Relaxed structures from a DFT study of a free-standing 0.64 nm thick (110) film of IrAl (Pm-3m); 3 atomic layers, with 7.9 Cl atoms/nm² adsorbed in an ordered layer on the top face

They can include metastable forms, forms that only their symmetry keeps from distorting, and reference structures, such as a clean host or a free molecule. Many lattices were held, and may come from another functional.

A film (3 Al, 1 Cl and 3 Ir atoms), relaxed in PBEsol:
7
Lattice="2.994 0 0 0 4.2341 0 0 0 19.2" pbc="T T F"
Al 1.3 1.918 7.435
Ir 2.796 4.016 7.564
Ir 2.793 1.963 9.646
Al 1.296 4.087 9.576
Ir 2.788 0.003 11.593
Al 1.288 2.058 11.873
Cl 2.741 2.941 13.662

A film (3 Al, 1 Cl and 3 Ir atoms), relaxed in r2SCAN:
7
Lattice="2.994 0 0 0 4.2341 0 0 0 19.2" pbc="T T F"
Al 1.679 2.175 7.414
Ir 0.182 0.079 7.506
Al 1.679 0.008 9.527
Ir 0.182 2.133 9.599
Ir 0.182 4.089 11.545
Al 1.679 2.031 11.842
Cl 0.182 1.179 13.635
